Relaxed crystal structures

Ti3Ru2Pd2 (I4/mmm), relaxed in r2SCAN:
{"group": "I4/mmm", "cell": {"a": 3.103, "c": 21.482}, "sites": [["Ti", "2a", 0, 0, 0], ["Ti", "4e", 0, 0, 0.1428], ["Ru", "4e", 0, 0, 0.4289], ["Pd", "4e", 0, 0, 0.2919]]}

VRuPd (P4/nmm), relaxed in r2SCAN:
{"group": "P4/nmm", "origin": 2, "cell": {"a": 2.7, "c": 11.507}, "sites": [["Ru", "2c", 0.25, 0.25, 0.0783], ["V", "2c", 0.25, 0.25, 0.7548], ["Pd", "2c", 0.25, 0.25, 0.4074]]}

RuPdAl2 (Pmma), relaxed in r2SCAN:
{"group": "Pmma", "cell": {"a": 4.194, "b": 3.075, "c": 8.449}, "sites": [["Ru", "2e", 0.25, 0, 0.1308], ["Pd", "2e", 0.25, 0, 0.6182], ["Al", "2f", 0.25, 0.5, 0.8851], ["Al", "2f", 0.25, 0.5, 0.3648]]}

Sc2RuPd (Pmma), relaxed in r2SCAN:
{"group": "Pmma", "cell": {"a": 4.585, "b": 3.277, "c": 9.031}, "sites": [["Ru", "2e", 0.25, 0, 0.1275], ["Pd", "2e", 0.25, 0, 0.6227], ["Sc", "2f", 0.25, 0.5, 0.8837], ["Sc", "2f", 0.25, 0.5, 0.3645]]}

RuPdSi2 (Pmma), relaxed in PBEsol:
{"group": "Pmma", "cell": {"a": 4.177, "b": 2.945, "c": 8.485}, "sites": [["Ru", "2e", 0.25, 0, 0.1226], ["Pd", "2e", 0.25, 0, 0.635], ["Si", "2f", 0.25, 0.5, 0.8847], ["Si", "2f", 0.25, 0.5, 0.3712]]}

RuPdSi2 (P21), relaxed in r2SCAN:
{"group": "P2_1", "cell": {"a": 4.725, "b": 4.724, "c": 4.74, "beta": 88.25}, "sites": [["Pd", "2a", 0.1437, 0.145, 0.9084], ["Ru", "2a", 0.348, 0.8449, 0.3854], ["Si", "2a", 0.8407, 0.8387, 0.5768], ["Si", "2a", 0.6478, 0.1605, 0.1036]]}

RuPdBe2 (Pmma), relaxed in PBEsol:
{"group": "Pmma", "cell": {"a": 3.947, "b": 2.749, "c": 7.892}, "sites": [["Ru", "2e", 0.25, 0, 0.1177], ["Pd", "2e", 0.25, 0, 0.6207], ["Be", "2f", 0.25, 0.5, 0.8718], ["Be", "2f", 0.25, 0.5, 0.3617]]}

RuPdCu (R-3m), relaxed in r2SCAN:
{"group": "R-3m", "cell": {"a": 2.708, "c": 38.188}, "sites": [["Ru", "6c", 0, 0, 0.3072], ["Pd", "6c", 0, 0, 0.4192], ["Cu", "6c", 0, 0, 0.1413]]}

WRuPd (R-3m), relaxed in PBEsol:
{"group": "R-3m", "cell": {"a": 2.758, "c": 39.597}, "sites": [["Ru", "6c", 0, 0, 0.3058], ["W", "6c", 0, 0, 0.4148], ["Pd", "6c", 0, 0, 0.1962]]}

RuPdGa2 (Pmma), relaxed in r2SCAN:
{"group": "Pmma", "cell": {"a": 4.185, "b": 3.102, "c": 8.603}, "sites": [["Ru", "2e", 0.25, 0, 0.1332], ["Pd", "2e", 0.25, 0, 0.6154], ["Ga", "2f", 0.25, 0.5, 0.8856], ["Ga", "2f", 0.25, 0.5, 0.3647]]}
